Relaxed structures: Fm-3m BaSe(100) on P42/mnm MnF2(100)

3 cells of BaSe(100) on 4 of MnF2(100), with [001] along [001]; the film is strained by −0.4% and −2.5% in the plane and +0.7% along its normal. The learned potential PET-MAD placed the film on the substrate, for up to three pairs of terminations. DFT then relaxed up to 6 Å on each side of the interface, with the rest of the substrate held and the rest of the film rigid, and the same atoms of each slab alone.

The interface (18 Ba, 64 F, 32 Mn and 18 Se atoms), relaxed in r2SCAN+rVV10:
132
Lattice="-6.5793 0 0 -3.2897 -9.6708 0 0 0 51.2" pbc="T T F"
F -6.579 -8.201 6.688
F -3.29 -8.201 6.688
F -6.579 -3.366 6.688
F -3.29 -3.366 6.688
Mn -8.224 -7.253 7.636
Mn -4.934 -7.253 7.636
Mn -4.934 -2.418 7.636
Mn -1.645 -2.418 7.636
F -6.579 -6.305 8.584
F -3.29 -6.305 8.584
F -6.579 -1.47 8.584
F -3.29 -1.47 8.584
F -8.224 -8.723 9.105
F -4.934 -8.723 9.105
F -4.934 -3.887 9.105
F -1.645 -3.887 9.105
Mn -6.579 -4.835 10.054
Mn -3.29 -4.835 10.054
Mn -3.29 0 10.054
Mn 0 0 10.054
F -8.224 -5.784 11.002
F -4.934 -5.784 11.002
F -4.934 -0.948 11.002
F -1.645 -0.948 11.002
F -6.579 -8.201 11.523
F -3.29 -8.201 11.523
F -6.579 -3.366 11.523
F -3.29 -3.366 11.523
Mn -8.224 -7.253 12.471
Mn -4.934 -7.253 12.471
Mn -4.934 -2.418 12.471
Mn -1.645 -2.418 12.471
F -6.579 -6.305 13.419
F -3.29 -6.305 13.419
F -6.579 -1.47 13.419
F -3.29 -1.47 13.419
F -8.224 -8.723 13.941
F -4.934 -8.723 13.941
F -4.934 -3.887 13.941
F -1.645 -3.887 13.941
Mn -6.579 -4.835 14.889
Mn -3.29 -4.835 14.889
Mn -3.29 0 14.889
Mn 0 0 14.889
F -8.224 -5.784 15.837
F -4.934 -5.784 15.837
F -4.934 -0.948 15.837
F -1.645 -0.948 15.837
F -6.579 -8.201 16.359
F -3.29 -8.201 16.359
F -6.579 -3.366 16.359
F -3.29 -3.366 16.359
Mn -8.224 -7.253 17.307
Mn -4.934 -7.253 17.307
Mn -4.934 -2.418 17.307
Mn -1.645 -2.418 17.307
F -6.579 -6.305 18.255
F -3.29 -6.305 18.255
F -6.579 -1.47 18.255
F -3.29 -1.47 18.255
F -8.224 -8.723 18.776
F -4.934 -8.723 18.776
F -4.934 -3.887 18.776
F -1.645 -3.887 18.776
Mn -6.579 -4.835 19.724
Mn -3.29 -4.835 19.724
Mn -3.29 0 19.724
Mn 0 0 19.724
F -8.211 -5.86 20.587
F -4.947 -5.86 20.588
F -4.956 -1.032 20.583
F -1.623 -1.032 20.583
F -3.29 -8.21 21.201
F -6.58 -3.451 21.269
F -3.29 -3.463 21.283
F -6.579 -8.367 21.423
Mn -4.964 -2.422 22.143
Mn -1.617 -2.422 22.143
Mn -8.313 -7.186 22.167
Mn -4.845 -7.185 22.17
F -3.29 -1.335 22.735
F -6.58 -6.242 22.898
F -3.288 -5.989 22.976
F -6.58 -1.351 23.034
F -8.393 -8.474 23.785
F -4.766 -8.477 23.786
F -5.062 -3.686 23.811
F -1.519 -3.686 23.811
Mn -6.581 -9.442 24.008
Mn -6.579 -5.052 24.482
Mn -3.291 -4.48 24.739
Mn -6.582 -0.255 24.843
F -4.627 -0.902 25.112
F -1.958 -0.903 25.112
F -8.3 -5.74 25.302
F -4.857 -5.749 25.294
Ba -3.294 -6.907 27.376
Se -3.298 -3.692 27.36
Ba -3.294 -0.506 27.43
Se -6.583 -0.454 27.521
Ba -6.588 -3.773 27.617
Se -6.582 -6.996 27.701
Ba -6.585 -6.971 30.835
Se -3.295 -6.912 30.788
Se -6.587 -3.693 30.784
Ba -3.297 -3.721 30.794
Se -3.296 -0.534 30.814
Ba -6.585 -0.447 30.804
Se -6.586 -6.927 34.126
Ba -3.296 -6.927 34.126
Ba -6.586 -3.704 34.126
Se -3.296 -3.704 34.126
Se -6.586 -0.48 34.126
Ba -3.296 -0.48 34.126
Ba -6.586 -6.927 37.455
Se -3.296 -6.927 37.455
Se -6.586 -3.704 37.455
Ba -3.296 -3.704 37.455
Ba -6.586 -0.48 37.455
Se -3.296 -0.48 37.455
Se -6.583 -6.923 40.783
Ba -3.292 -6.924 40.787
Ba -6.582 -3.7 40.787
Se -3.294 -3.7 40.783
Se -6.584 -0.476 40.783
Ba -3.292 -0.477 40.787
Ba -6.583 -6.924 44.038
Ba -3.293 -3.701 44.038
Ba -6.583 -0.477 44.038
Se -3.292 -6.924 44.057
Se -6.582 -3.7 44.057
Se -3.292 -0.476 44.057

The strained slab of Fm-3m BaSe(100) alone (18 Ba and 18 Se atoms), relaxed in r2SCAN+rVV10:
36
Lattice="-6.5793 0 0 -3.2897 -9.6708 0 0 0 30.24" pbc="T T F"
Se -6.59 -6.903 6.854
Ba -3.302 -6.903 6.874
Ba -6.592 -3.68 6.874
Se -3.301 -3.679 6.854
Se -6.591 -0.455 6.854
Ba -3.302 -0.456 6.874
Ba -6.594 -6.904 10.123
Se -3.304 -6.903 10.128
Se -6.594 -3.679 10.128
Ba -3.304 -3.68 10.123
Ba -6.594 -0.456 10.123
Se -3.304 -0.456 10.128
Se -6.595 -6.906 13.455
Ba -3.305 -6.906 13.455
Ba -6.595 -3.682 13.455
Se -3.305 -3.682 13.455
Se -6.595 -0.459 13.455
Ba -3.305 -0.459 13.455
Ba -6.595 -6.906 16.784
Se -3.305 -6.906 16.784
Se -6.595 -3.682 16.784
Ba -3.305 -3.682 16.784
Ba -6.595 -0.459 16.784
Se -3.305 -0.459 16.784
Se -6.593 -6.902 20.112
Ba -3.302 -6.903 20.116
Ba -6.591 -3.679 20.116
Se -3.303 -3.678 20.112
Se -6.593 -0.455 20.112
Ba -3.302 -0.456 20.116
Ba -6.592 -6.903 23.367
Se -3.301 -6.902 23.386
Se -6.591 -3.679 23.386
Ba -3.303 -3.679 23.367
Ba -6.592 -0.456 23.367
Se -3.301 -0.455 23.386
